Relaxed point defects in Y3IrO6 (R-3)

Each is one defect in a periodic cell, named by the atoms that it adds and removes. Nearby atoms may have rearranged, and its site needn't be the most stable one. Unless it was free, the lattice is the bulk crystal's, which may come from another functional.

One Y vacancy (Ir6O36Y17, charge -3), loosely relaxed in r2SCAN:
59
Lattice="4.8348 -8.3741 0 -4.8348 -8.3741 0 0 0 -9.9945" pbc="T T T"
O -1.172 -12.303 -9.435
O 1.838 -11.416 -9.377
O -0.713 -9.32 -9.305
O 2.943 -8.275 -9.221
O -3.634 -6.997 -9.163
O 0.656 -1.67 -8.943
Y 0.906 -7.759 -8.54
Y -2.527 -5.182 -8.531
Y 1.647 -3.791 -8.488
Ir 0.026 -11.053 -8.327
Y 3.318 -10.212 -8.154
Y -2.533 -8.693 -8.136
O -1.163 -6.936 -7.694
O 1.616 -5.836 -7.749
O -0.703 -3.957 -7.745
O -1.821 -10.778 -7.312
O 1.245 -9.631 -7.313
O 0.828 -12.612 -7.217
Ir -0.056 -5.573 -6.634
O 3.66 -9.824 -5.977
O -2.997 -8.664 -5.952
O -0.638 -15.016 -5.822
O 1.128 -4.16 -5.653
O 0.64 -7.24 -5.56
O -1.809 -5.341 -5.504
Y 0.789 -13.437 -5.243
Y -2.354 -10.775 -5.19
Y 1.526 -9.324 -5.177
Y 2.383 -5.992 -4.857
Ir -0.001 -0.004 -4.927
Y -1.531 -7.423 -4.776
Y -0.841 -3.363 -4.84
O -1.106 -12.541 -4.414
O -0.655 -9.52 -4.378
O 1.797 -11.405 -4.327
O 2.958 -8.114 -3.97
O 0.682 -1.829 -4.007
O -3.623 -6.964 -3.934
Ir 0.002 -11.18 -3.319
O 1.853 -5.91 -2.667
O -0.634 -3.861 -2.697
O -1.182 -7.063 -2.634
O -1.766 -10.959 -2.287
O 0.655 -12.833 -2.247
O 1.078 -9.787 -2.228
Y 0.864 -2.3 -1.862
Y 2.457 -8.004 -1.795
Y -3.296 -6.547 -1.781
Ir 0.007 -5.594 -1.683
Y 2.383 -11.565 -1.523
Y -0.864 -8.965 -1.45
Y -1.479 -13.065 -1.391
O -0.634 -15.158 -1.211
O 3.76 -9.835 -1.163
O -3.066 -8.695 -1.126
O 0.615 -7.332 -0.697
O -1.83 -5.223 -0.687
O 1.195 -4.189 -0.662
Ir -0.012 -0.025 -0.075

One Y vacancy (Ir6O36Y17, charge -2, atomic moments summing to 0.9 μB), loosely relaxed in r2SCAN:
59
Lattice="4.8348 -8.3741 0 -4.8348 -8.3741 0 0 0 -9.9945" pbc="T T T"
O -1.145 -12.255 -9.43
O 1.813 -11.433 -9.372
O -0.665 -9.377 -9.292
O 2.946 -8.268 -9.212
O -3.64 -6.99 -9.148
O 0.665 -1.672 -8.941
Y 0.924 -7.743 -8.535
Y -2.511 -5.199 -8.535
Y 1.617 -3.786 -8.476
Ir 0.017 -11.086 -8.321
Y 3.328 -10.21 -8.173
Y -2.527 -8.694 -8.142
O -1.154 -6.944 -7.705
O 1.628 -5.827 -7.739
O -0.711 -3.952 -7.74
O -1.807 -10.79 -7.304
O 1.204 -9.68 -7.333
O 0.774 -12.578 -7.225
Ir -0.057 -5.573 -6.638
O 3.651 -9.803 -5.997
O -3.009 -8.665 -5.964
O -0.62 -15.022 -5.823
O 1.118 -4.156 -5.65
O 0.645 -7.247 -5.583
O -1.824 -5.335 -5.531
Y 0.791 -13.44 -5.213
Y -2.365 -10.772 -5.172
Y 1.522 -9.317 -5.173
Ir 4.831 -8.372 -4.947
Y 2.377 -5.989 -4.858
Y -1.528 -7.421 -4.783
Y -0.848 -3.355 -4.842
O -1.112 -12.545 -4.411
O -0.657 -9.516 -4.377
O 1.794 -11.404 -4.336
O 2.97 -8.114 -3.976
O 0.66 -1.791 -4.004
O -3.629 -6.985 -3.937
Ir 0 -11.18 -3.324
O 1.855 -5.914 -2.669
O -0.623 -3.859 -2.7
O -1.18 -7.051 -2.64
O 0.658 -12.84 -2.264
O -1.767 -10.959 -2.292
O 1.082 -9.788 -2.237
Y 0.864 -2.296 -1.853
Y 2.46 -8.007 -1.79
Y -3.292 -6.55 -1.776
Ir 0.012 -5.593 -1.677
Y 2.386 -11.569 -1.535
Y -0.855 -8.957 -1.463
Y -1.482 -13.071 -1.416
O -0.632 -15.154 -1.198
O 3.759 -9.842 -1.136
O -3.049 -8.694 -1.093
O 0.608 -7.335 -0.687
O -1.824 -5.222 -0.678
O 1.214 -4.191 -0.651
Ir -0.008 -0.022 -0.062

One Ir vacancy (Ir5O36Y18, charge -3), relaxed in r2SCAN:
59
Lattice="4.8348 -8.3741 0 -4.8348 -8.3741 0 0 0 -9.9945" pbc="T T T"
O -1.181 -12.642 -9.329
O 1.871 -11.449 -9.329
O -0.689 -9.406 -9.329
O 2.946 -8.113 -8.891
O -3.665 -6.875 -8.88
O 0.714 -1.768 -8.883
Y 0.816 -7.854 -8.486
Y -2.377 -5.154 -8.487
Y 1.559 -3.743 -8.486
Y -0.812 -14.649 -8.299
Ir 0 -11.165 -8.329
Y 3.42 -10.126 -8.293
Y -2.609 -8.721 -8.296
O -1.112 -6.957 -7.693
O 1.745 -5.862 -7.695
O -0.635 -3.933 -7.693
O 0.635 -12.888 -7.312
O -1.811 -10.855 -7.311
O 1.174 -9.753 -7.31
Ir 0 -5.583 -6.629
O -0.656 -15.012 -6.029
O 3.658 -9.81 -6.028
O -3.003 -8.676 -6.028
O 0.662 -7.26 -5.584
O -1.783 -5.316 -5.583
O 1.123 -4.173 -5.585
Y 0.822 -13.424 -5.184
Y -2.367 -10.748 -5.182
Y 1.544 -9.324 -5.181
Ir 0 0 -4.997
Y -1.544 -7.423 -4.815
Y 2.367 -6.001 -4.813
Y -0.822 -3.325 -4.815
O -1.122 -12.576 -4.412
O 1.784 -11.433 -4.414
O -0.662 -9.488 -4.413
O 3.002 -8.072 -3.966
O -3.658 -6.938 -3.967
O 0.655 -1.738 -3.968
Ir 0.001 -11.165 -3.368
O -1.174 -6.996 -2.686
O 1.81 -5.892 -2.685
O -0.637 -3.861 -2.685
O 0.633 -12.814 -2.303
O -1.744 -10.887 -2.303
O 1.113 -9.792 -2.303
Y 2.608 -8.026 -1.695
Y -3.423 -6.621 -1.701
Ir -0.001 -5.583 -1.668
Y 0.813 -2.1 -1.702
Y -1.56 -13.006 -1.509
Y 2.375 -11.597 -1.51
Y -0.815 -8.895 -1.51
O -0.716 -14.98 -1.109
O 3.665 -9.875 -1.119
O -2.947 -8.636 -1.11
O 0.687 -7.342 -0.666
O -1.871 -5.299 -0.667
O 1.179 -4.104 -0.667

One interstitial Y atom (Ir6O36Y19, charge +3), loosely relaxed in r2SCAN:
61
Lattice="4.8348 -8.3741 0 -4.8348 -8.3741 0 0 0 -9.9945" pbc="T T T"
Ir -4.832 -8.375 -9.961
O -1.275 -12.375 -9.465
O 1.69 -11.665 -9.467
O -0.408 -9.457 -9.467
O 3.18 -8.121 -8.751
O -3.785 -7.066 -8.752
O 0.613 -1.564 -8.756
Y 0.938 -7.752 -8.527
Y -2.345 -5.309 -8.527
Y 1.41 -3.69 -8.524
Y -0.896 -14.156 -8.37
Ir 0.003 -11.166 -8.363
Y 3.038 -10.447 -8.364
Y -2.139 -8.897 -8.369
O -1.059 -7.054 -7.754
O 1.804 -5.767 -7.756
O -0.743 -3.931 -7.754
O 0.636 -12.922 -7.351
O -1.834 -10.838 -7.349
O 1.202 -9.737 -7.349
Y -4.83 -8.374 -7.159
Ir 0.002 -5.584 -6.712
O -0.638 -15.02 -5.963
O 3.661 -9.796 -5.963
O -3.014 -8.685 -5.959
O 0.689 -7.225 -5.653
O -1.763 -5.358 -5.653
O 1.082 -4.167 -5.658
Y 0.851 -13.389 -5.173
Y -2.349 -10.79 -5.17
Y 1.503 -9.318 -5.17
Y -1.475 -7.423 -4.809
Y 2.334 -5.943 -4.811
Y -0.853 -3.386 -4.81
Ir -4.832 -8.376 -4.663
O -1.12 -12.573 -4.395
O 1.78 -11.434 -4.4
O -0.655 -9.492 -4.398
O 2.978 -8.042 -3.945
O -3.62 -6.928 -3.944
O 0.644 -1.777 -3.943
Ir 0.002 -11.166 -3.376
O -1.187 -7.013 -2.673
O 1.834 -5.897 -2.674
O -0.639 -3.841 -2.674
O 0.651 -12.868 -2.375
O -1.798 -10.875 -2.378
O 1.156 -9.753 -2.382
Y 2.49 -7.969 -1.816
Y -3.31 -6.545 -1.816
Y 0.825 -2.235 -1.814
Ir 0.002 -5.584 -1.663
Y -1.548 -12.963 -1.598
Y 2.336 -11.609 -1.597
Y -0.779 -8.926 -1.6
O -0.677 -15.014 -0.896
O 3.674 -9.827 -0.897
O -2.992 -8.655 -0.896
O 0.694 -7.319 -0.67
O -1.847 -5.317 -0.67
O 1.158 -4.117 -0.669

One interstitial Ir atom (Ir7O36Y18, charge +3), loosely relaxed in r2SCAN:
61
Lattice="4.8348 -8.3741 0 -4.8348 -8.3741 0 0 0 -9.9945" pbc="T T T"
Ir -4.781 -8.431 -9.927
O -0.48 -9.478 -9.452
O 1.733 -11.614 -9.436
O -1.205 -12.552 -9.332
O 0.835 -1.855 -9.325
O 3.276 -8.134 -8.647
O -3.802 -7.155 -8.62
Y 1.468 -3.788 -8.557
Y 0.88 -7.798 -8.53
Y -2.35 -5.289 -8.519
Ir 0.012 -11.186 -8.338
Y 3.17 -10.426 -8.322
Y -2.246 -8.966 -8.319
Y -0.891 -14.278 -7.994
O -0.718 -3.953 -7.756
O -1.078 -7.072 -7.718
O 1.755 -5.854 -7.694
O 1.241 -9.738 -7.378
O 0.705 -12.9 -7.302
O -1.843 -10.886 -7.309
Ir 0.029 -0.079 -7.323
Ir -0.026 -5.586 -6.673
O 3.74 -9.69 -6.099
O -3.16 -8.652 -6.093
O -0.719 -14.82 -5.763
O 0.644 -7.209 -5.598
O -1.774 -5.302 -5.589
O 1.036 -4.143 -5.626
Y -2.412 -10.779 -5.17
Y 1.449 -9.27 -5.221
Y 0.836 -13.317 -5.109
Ir -0.053 -16.648 -4.898
Y -1.524 -7.402 -4.847
Y -0.867 -3.322 -4.777
Y 2.264 -5.879 -4.728
O -1.159 -12.476 -4.398
O 1.788 -11.334 -4.397
O -0.709 -9.468 -4.417
O 2.989 -8.061 -4.011
O -3.664 -6.953 -4.007
O 0.581 -1.63 -3.975
Ir -0.014 -11.118 -3.364
O -1.201 -7.005 -2.72
O -0.627 -3.834 -2.661
O 1.886 -5.894 -2.605
O 0.671 -12.834 -2.405
O -1.772 -10.9 -2.292
O 1.135 -9.725 -2.342
Y 2.489 -7.97 -1.873
Y -3.289 -6.506 -1.898
Y 0.864 -2.291 -1.761
Ir 0.015 -5.608 -1.672
Y 2.34 -11.57 -1.565
Y -0.807 -8.899 -1.572
Y -1.474 -13.003 -1.463
O 3.699 -9.739 -0.982
O -3.071 -8.568 -1.045
O -0.605 -15.13 -0.94
O 0.7 -7.335 -0.666
O -1.848 -5.319 -0.67
O 1.224 -4.243 -0.686

One interstitial Ir atom (Ir7O36Y18, charge +2, atomic moments summing to 1 μB), loosely relaxed in r2SCAN:
61
Lattice="4.8348 -8.3741 0 -4.8348 -8.3741 0 0 0 -9.9945" pbc="T T T"
O 1.745 -11.607 -9.421
O -0.493 -9.476 -9.437
O 0.841 -1.846 -9.354
O -1.201 -12.561 -9.318
O 3.284 -8.147 -8.706
O -3.807 -7.169 -8.681
Y 1.475 -3.773 -8.559
Y 0.885 -7.811 -8.531
Y -2.363 -5.292 -8.52
Ir 0.014 -11.187 -8.334
Y 3.207 -10.405 -8.31
Y -2.286 -8.95 -8.311
Y -0.888 -14.321 -7.988
O -0.713 -3.957 -7.772
O -1.079 -7.068 -7.732
O 1.754 -5.857 -7.71
O 1.255 -9.741 -7.381
O 0.698 -12.914 -7.306
O -1.847 -10.877 -7.312
Ir 0.024 -0.073 -7.314
Ir -0.025 -5.586 -6.686
O 3.735 -9.689 -6.049
O -3.157 -8.641 -6.048
O -0.729 -14.818 -5.741
O 0.638 -7.209 -5.61
O -1.77 -5.293 -5.603
O 1.036 -4.145 -5.632
Y -2.419 -10.764 -5.172
Y 1.459 -9.268 -5.22
Y 0.829 -13.321 -5.109
Ir -0.056 -16.644 -4.809
Y -1.535 -7.395 -4.845
Y -0.861 -3.312 -4.774
Y 2.259 -5.886 -4.722
O -1.165 -12.471 -4.4
O 1.788 -11.336 -4.4
O -0.71 -9.464 -4.416
O 2.929 -8.055 -3.991
O -3.63 -6.902 -3.995
O 0.6 -1.671 -3.952
Ir -0.014 -11.117 -3.365
O -1.187 -7.001 -2.719
O -0.63 -3.851 -2.661
O 1.878 -5.887 -2.598
O 0.665 -12.825 -2.396
O -1.758 -10.902 -2.281
O 1.131 -9.739 -2.326
Y 2.5 -7.977 -1.862
Y -3.298 -6.512 -1.892
Y 0.869 -2.292 -1.759
Ir 0.015 -5.611 -1.665
Y 2.342 -11.573 -1.558
Y -0.805 -8.897 -1.568
Y -1.473 -13.004 -1.459
O -3.024 -8.574 -1.083
O -0.626 -15.082 -0.962
O 3.682 -9.782 -1.015
O 0.705 -7.342 -0.663
O -1.855 -5.322 -0.667
O 1.228 -4.246 -0.68
Ir -4.781 -8.427 -0.029

O in place of one Y atom (Ir6O37Y17, charge -3), loosely relaxed in r2SCAN:
60
Lattice="4.8348 -8.3741 0 -4.8348 -8.3741 0 0 0 -9.9945" pbc="T T T"
O -1.052 -11.946 -9.557
O 1.871 -11.407 -9.341
O -0.665 -9.282 -9.258
O -1.421 -13.472 -9.238
O 2.963 -8.3 -9.207
O -3.603 -7.024 -9.165
O 0.671 -1.691 -8.893
Y 0.942 -7.76 -8.522
Y -2.518 -5.205 -8.494
Y 1.662 -3.895 -8.474
Ir 0.087 -10.997 -8.284
Y 3.363 -10.225 -8.116
Y -2.523 -8.722 -8.112
O -0.677 -4.005 -7.721
O -1.166 -6.955 -7.644
O 1.596 -5.895 -7.595
O -1.789 -10.825 -7.305
O 1.276 -9.621 -7.267
O 0.852 -12.56 -7.184
Ir -0.079 -5.609 -6.554
O 3.665 -9.859 -5.941
O -2.993 -8.707 -5.937
O -0.615 -15.041 -5.812
O 1.124 -4.189 -5.606
O 0.614 -7.277 -5.482
O -1.852 -5.367 -5.472
Y 0.783 -13.457 -5.213
Y -2.354 -10.812 -5.177
Y 1.52 -9.357 -5.126
Y 2.384 -6.031 -4.875
Ir 0.008 -0.035 -4.908
Y -0.846 -3.399 -4.81
Y -1.548 -7.457 -4.748
O -1.115 -12.583 -4.373
O 1.805 -11.435 -4.277
O -0.664 -9.562 -4.349
O 2.965 -8.143 -3.962
O 0.686 -1.855 -3.993
O -3.622 -6.989 -3.908
Ir -0.001 -11.218 -3.286
O 1.838 -5.959 -2.673
O -0.634 -3.892 -2.675
O -1.167 -7.095 -2.602
O -1.76 -10.995 -2.26
O 0.655 -12.866 -2.205
O 1.081 -9.82 -2.211
Y 0.879 -2.312 -1.853
Y 2.462 -8.059 -1.788
Y -3.272 -6.571 -1.752
Ir 0.014 -5.615 -1.658
Y 2.393 -11.594 -1.501
Y -1.51 -13.173 -1.433
Y -0.85 -8.992 -1.423
O -0.597 -15.258 -1.301
O 3.77 -9.866 -1.148
O -3.038 -8.727 -1.097
O 0.637 -7.35 -0.68
O 1.182 -4.171 -0.659
O -1.812 -5.233 -0.643
Ir 0.008 -0.061 -0.064

O in place of one Y atom (Ir6O37Y17, charge -5), loosely relaxed in r2SCAN:
60
Lattice="4.8348 -8.3741 0 -4.8348 -8.3741 0 0 0 -9.9945" pbc="T T T"
O -1.197 -12.265 -9.435
O 1.799 -11.365 -9.384
O -3.596 -6.948 -9.438
O -0.85 -9.236 -9.324
O 2.984 -8.236 -9.237
O 0.659 -1.602 -8.957
Y 0.911 -7.738 -8.615
Y -2.579 -5.211 -8.454
Y 1.638 -3.706 -8.468
Ir -0.022 -10.954 -8.357
Y 3.299 -10.201 -8.179
Y -2.651 -8.458 -7.987
O -0.949 -6.844 -7.971
O 1.58 -5.776 -7.833
O -0.707 -3.904 -7.744
O 1.223 -9.575 -7.362
O -1.817 -10.715 -7.274
O 0.791 -12.423 -7.214
O -3.075 -6.61 -6.772
Ir -0.063 -5.543 -6.647
O 3.586 -9.808 -6.007
O -3.134 -8.931 -5.854
O -0.836 -15.114 -5.799
O 0.556 -7.24 -5.577
O 1.082 -4.155 -5.581
Y 0.791 -13.61 -5.439
Y 1.433 -9.329 -5.222
O -1.606 -5.246 -5.201
Y -2.352 -10.847 -5.123
Ir 4.75 -8.432 -4.896
Y -1.705 -7.405 -4.886
Y 2.285 -6 -4.808
Y -0.875 -3.28 -4.77
O -1.071 -12.627 -4.419
O -0.686 -9.524 -4.376
O 1.779 -11.372 -4.293
O 2.84 -8.156 -3.964
O -3.713 -7.01 -3.909
O 0.654 -1.832 -3.928
Ir -0.022 -11.21 -3.322
O -1.217 -7.047 -2.668
O 1.829 -5.91 -2.641
O -0.657 -3.84 -2.635
O -1.816 -11.011 -2.312
O 0.619 -12.822 -2.196
O 1.015 -9.813 -2.19
Y 2.427 -8.039 -1.817
Y -3.288 -6.513 -1.784
Y 0.838 -2.325 -1.814
Ir -0.029 -5.595 -1.678
Y 2.34 -11.573 -1.502
Y -0.923 -8.957 -1.469
Y -1.506 -13.08 -1.376
O -0.675 -15.168 -1.287
O -3.125 -8.705 -1.281
O 3.712 -9.862 -1.131
O 0.605 -7.363 -0.764
O -1.829 -5.19 -0.674
O 1.176 -4.206 -0.624
Ir 4.817 -8.39 -0.157

O in place of one Y atom (Ir6O37Y17, charge -4, atomic moments summing to 0.9 μB), loosely relaxed in r2SCAN:
60
Lattice="4.8348 -8.3741 0 -4.8348 -8.3741 0 0 0 -9.9945" pbc="T T T"
O -1.173 -12.225 -9.41
O 1.764 -11.381 -9.373
O -3.604 -6.927 -9.439
O -0.77 -9.322 -9.296
O 2.994 -8.216 -9.225
O 0.669 -1.596 -8.948
Y 0.944 -7.71 -8.6
Y -2.564 -5.219 -8.468
Ir -0.043 -11.001 -8.351
Y 1.589 -3.695 -8.446
Y 3.313 -10.19 -8.198
Y -2.662 -8.446 -7.978
O -0.951 -6.856 -7.985
O 1.607 -5.763 -7.816
O -0.727 -3.895 -7.734
O 1.163 -9.627 -7.393
O -1.807 -10.732 -7.275
O 0.716 -12.4 -7.236
O -3.095 -6.585 -6.784
Ir -0.065 -5.541 -6.654
O 3.564 -9.793 -6.03
O -3.13 -8.926 -5.859
O -0.829 -15.11 -5.806
O 0.564 -7.247 -5.617
O 1.076 -4.149 -5.595
Y 0.797 -13.614 -5.403
Y 1.433 -9.322 -5.218
O -1.603 -5.242 -5.214
Y -2.365 -10.839 -5.105
Ir 4.748 -8.431 -4.908
Y -1.696 -7.403 -4.879
Y 2.29 -5.996 -4.823
Y -0.876 -3.268 -4.78
O -1.076 -12.625 -4.418
O -0.688 -9.516 -4.367
O 1.748 -11.397 -4.347
O 2.842 -8.16 -3.968
O -3.711 -7.012 -3.92
O 0.644 -1.822 -3.925
Ir -0.027 -11.21 -3.326
O -1.208 -7.043 -2.666
O 1.835 -5.912 -2.642
O -0.652 -3.837 -2.637
O -1.805 -11.011 -2.291
O 0.621 -12.828 -2.208
O 1.025 -9.82 -2.199
Y 2.431 -8.045 -1.817
Y -3.286 -6.519 -1.791
Y 0.838 -2.32 -1.809
Ir -0.02 -5.592 -1.673
Y 2.347 -11.577 -1.503
Y -0.906 -8.95 -1.48
Y -1.512 -13.092 -1.398
O -0.674 -15.168 -1.277
O -3.102 -8.707 -1.246
O 3.712 -9.872 -1.097
O 0.602 -7.364 -0.749
O -1.823 -5.187 -0.671
O 1.195 -4.206 -0.607
Ir -0.009 -0.014 -0.149

O in place of one Ir atom (Ir5O37Y18, charge -3), loosely relaxed in r2SCAN:
60
Lattice="4.8348 -8.3741 0 -4.8348 -8.3741 0 0 0 -9.9945" pbc="T T T"
O 1.817 -11.468 -9.41
O -1.194 -12.618 -9.31
O -3.809 -10.067 -9.341
O -0.689 -9.37 -9.342
O 2.91 -8.146 -8.952
O -3.648 -6.909 -8.916
Y -2.392 -5.152 -8.571
Y 0.799 -7.807 -8.525
Y -0.811 -14.673 -8.37
Y 1.561 -3.71 -8.44
Ir -0.012 -11.147 -8.35
Y 3.205 -10.141 -8.224
Y -2.523 -8.649 -8.161
O 0.564 -1.614 -7.91
O -0.686 -3.949 -7.766
O -1.116 -6.926 -7.708
O 1.744 -5.843 -7.742
O 0.639 -12.888 -7.372
O -1.765 -10.823 -7.295
O 1.145 -9.715 -7.302
Ir -0.005 -5.561 -6.663
O -0.665 -15 -6.066
O 3.582 -9.786 -5.986
O -2.957 -8.602 -5.941
O 0.663 -7.219 -5.587
O -1.776 -5.293 -5.604
O 1.125 -4.14 -5.643
Y 0.814 -13.402 -5.243
Y -2.373 -10.709 -5.185
Y 1.523 -9.288 -5.126
Ir -0.011 -16.72 -5.003
Y -1.522 -7.37 -4.772
Y 2.375 -5.97 -4.828
Y -0.831 -3.312 -4.847
O -1.12 -12.552 -4.463
O 1.779 -11.427 -4.409
O -0.672 -9.46 -4.402
O 3 -8.031 -3.967
O -3.684 -6.882 -3.999
O 0.627 -1.732 -4.015
Ir -0.016 -11.157 -3.387
O -1.164 -6.968 -2.682
O 1.82 -5.868 -2.696
O -0.632 -3.866 -2.731
O 0.59 -12.808 -2.32
O -1.765 -10.901 -2.34
O 1.092 -9.764 -2.339
Y 0.79 -2.124 -1.784
Y 2.604 -8.013 -1.684
Y -3.46 -6.604 -1.744
Ir 0.002 -5.567 -1.682
Y 2.364 -11.589 -1.582
Y -1.589 -12.984 -1.486
Y -0.85 -8.89 -1.532
O -2.99 -8.628 -1.364
O 3.648 -9.876 -1.19
O -0.742 -14.95 -1.029
O 0.67 -7.325 -0.687
O -1.886 -5.29 -0.726
O 1.163 -4.109 -0.649

O in place of one Ir atom (Ir5O37Y18, charge -5), loosely relaxed in r2SCAN:
60
Lattice="4.8348 -8.3741 0 -4.8348 -8.3741 0 0 0 -9.9945" pbc="T T T"
O -1.117 -12.656 -9.391
O 1.862 -11.393 -9.388
O -0.743 -9.456 -9.373
O 2.662 -8.168 -9.276
O -3.53 -6.629 -9.283
O 0.867 -1.992 -9.256
Y -0.773 -14.9 -8.489
Y 0.683 -7.918 -8.506
Y -2.346 -5.017 -8.521
Y 1.668 -3.832 -8.517
Ir 0.005 -11.174 -8.353
Y 3.603 -9.981 -8.394
Y -2.842 -8.633 -8.409
O 4.826 -8.365 -7.853
O -1.2 -6.92 -7.716
O 1.739 -5.967 -7.738
O -0.549 -3.898 -7.717
O 0.671 -12.892 -7.318
O -1.802 -10.915 -7.297
O 1.166 -9.749 -7.302
Ir -0.001 -5.597 -6.659
O 3.639 -9.857 -5.953
O -2.953 -8.693 -5.96
O -0.672 -14.979 -5.938
O 0.631 -7.28 -5.593
O -1.766 -5.297 -5.578
O 1.145 -4.214 -5.59
Y 0.803 -13.445 -5.202
Y -2.358 -10.747 -5.192
Y 1.564 -9.345 -5.187
Ir 0.004 -0.01 -4.959
Y -1.564 -7.417 -4.815
Y 2.367 -6.039 -4.821
Y -0.791 -3.328 -4.816
O -1.12 -12.589 -4.372
O 1.79 -11.442 -4.374
O -0.658 -9.498 -4.385
O 2.985 -8.105 -3.956
O -3.66 -6.917 -3.958
O 0.692 -1.763 -3.965
Ir 0.003 -11.172 -3.346
O -1.233 -6.997 -2.692
O 1.837 -5.965 -2.697
O -0.593 -3.823 -2.699
O 0.652 -12.824 -2.293
O -1.755 -10.906 -2.3
O 1.101 -9.779 -2.296
Ir 0.002 -5.591 -1.728
Y -1.538 -13.04 -1.558
Y 2.394 -11.562 -1.553
Y 2.542 -8.029 -1.614
Y -3.389 -6.573 -1.619
Y 0.84 -2.16 -1.625
Y -0.851 -8.91 -1.538
O -0.735 -14.999 -1.07
O 3.689 -9.873 -1.148
O -2.96 -8.627 -1.125
O 0.537 -7.332 -0.7
O -1.778 -5.184 -0.714
O 1.239 -4.242 -0.712

Y in place of one O atom (Ir6O35Y19, charge +1), loosely relaxed in r2SCAN:
60
Lattice="4.8348 -8.3741 0 -4.8348 -8.3741 0 0 0 -9.9945" pbc="T T T"
O -0.737 -9.541 -9.465
O 1.828 -11.492 -9.342
O -1.233 -12.868 -9.13
O 2.943 -8.077 -8.967
O 0.747 -1.874 -8.769
O -3.904 -7.054 -8.739
Y 0.679 -8.1 -8.505
Y -2.474 -5.24 -8.504
Ir -0.017 -11.274 -8.344
Y 3.396 -10.281 -8.261
Y -2.572 -8.804 -8.186
Y 1.565 -3.697 -8.134
O 1.554 -5.985 -8.044
O -0.724 -3.99 -7.775
Y -0.834 -14.695 -7.726
O -1.134 -7.061 -7.724
O 1.155 -9.875 -7.382
O 0.603 -12.941 -7.249
O -1.718 -10.795 -7.245
Ir -0.011 -5.624 -6.732
O 3.67 -9.768 -6.098
O -3.015 -8.639 -6.001
O 1.193 -4.181 -5.767
O -0.764 -14.886 -5.659
O 0.808 -7.159 -5.645
O -1.74 -5.276 -5.627
Y 1.57 -9.245 -5.32
Y 0.884 -13.335 -5.074
Y -2.321 -10.653 -5.129
Ir -0.009 -16.721 -5.005
Y -1.471 -7.348 -4.873
Y -0.799 -3.319 -4.923
O -1.107 -12.425 -4.517
O 1.846 -11.305 -4.469
O -0.57 -9.349 -4.406
Y 2.363 -5.847 -4.273
O -3.609 -6.964 -4.077
O 2.961 -8.099 -4.024
O 0.625 -1.74 -4.028
Ir 0.067 -11.063 -3.479
O -0.562 -3.883 -2.753
O -1.269 -6.879 -2.719
O 0.794 -12.748 -2.558
O -1.733 -10.706 -2.492
O 1.103 -9.906 -2.172
O 3.462 -5.997 -2.104
Y 2.645 -8.369 -1.977
Ir 0.194 -5.626 -1.979
Y -3.656 -6.604 -1.935
Y 0.884 -2.242 -1.873
Y -0.895 -8.752 -1.618
Y 2.491 -11.788 -1.475
Y -0.958 -12.298 -1.258
O 3.785 -9.943 -0.976
O -3.109 -8.624 -1.037
O 0.771 -7.455 -0.878
O 1.512 -4.156 -0.91
O -2.445 -5.404 -0.623
Y 2.246 -6.061 -0.223
Ir 4.728 -8.298 -0.054

Y in place of one O atom (Ir6O35Y19, charge +3), loosely relaxed in r2SCAN:
60
Lattice="4.8348 -8.3741 0 -4.8348 -8.3741 0 0 0 -9.9945" pbc="T T T"
O -1.189 -12.817 -9.372
O 1.857 -11.537 -9.398
O -0.728 -9.493 -9.316
O -3.739 -6.888 -9.036
O 2.983 -8.002 -8.933
O 0.682 -1.703 -8.844
Y -2.299 -5.171 -8.559
Ir 0.011 -11.277 -8.379
Y 0.678 -8.08 -8.287
Y 1.543 -3.591 -8.284
Y 3.376 -10.223 -8.235
Y -2.579 -8.743 -8.157
Y -0.622 -14.546 -7.894
O 1.608 -5.889 -7.935
O -0.674 -3.91 -7.664
O -1.172 -7.011 -7.642
O 0.755 -12.924 -7.28
O -1.726 -10.832 -7.282
O 1.201 -9.943 -7.342
Ir -0.002 -5.599 -6.685
O 3.694 -9.789 -6.067
O -2.968 -8.696 -5.98
O -0.655 -14.926 -5.826
O 0.758 -7.293 -5.754
O 1.214 -4.185 -5.742
O -1.685 -5.323 -5.507
Y 1.59 -9.36 -5.273
Y 0.93 -13.388 -5.085
Y -2.309 -10.736 -5.146
Ir -4.797 -8.377 -5.014
Y -1.468 -7.443 -4.855
Y -0.767 -3.324 -4.885
Y 2.35 -5.958 -4.709
O -0.547 -9.499 -4.439
O -1.102 -12.567 -4.302
O 1.864 -11.39 -4.329
O 3.002 -8.083 -4.095
O -3.581 -6.971 -4.006
O 0.651 -1.747 -4.014
Ir 0.07 -11.125 -3.38
O -1.123 -7.023 -2.664
O -0.529 -3.874 -2.682
O 0.753 -12.861 -2.378
O -1.771 -10.76 -2.443
O 2.101 -5.961 -2.424
O 1.106 -9.796 -2.267
Y 2.555 -8.24 -2.066
Y -3.231 -6.564 -1.889
Y 0.834 -2.185 -1.84
Y -1.329 -12.698 -1.704
Ir 0.048 -5.596 -1.69
Y 2.437 -11.61 -1.522
Y -0.858 -8.912 -1.452
O -3.111 -8.598 -1.05
O 3.724 -9.793 -1.027
O -1.746 -5.29 -0.739
O 1.265 -4.147 -0.658
O 0.633 -7.42 -0.643
Ir 4.713 -8.165 -0.15
Y 2.165 -6.101 -0.012
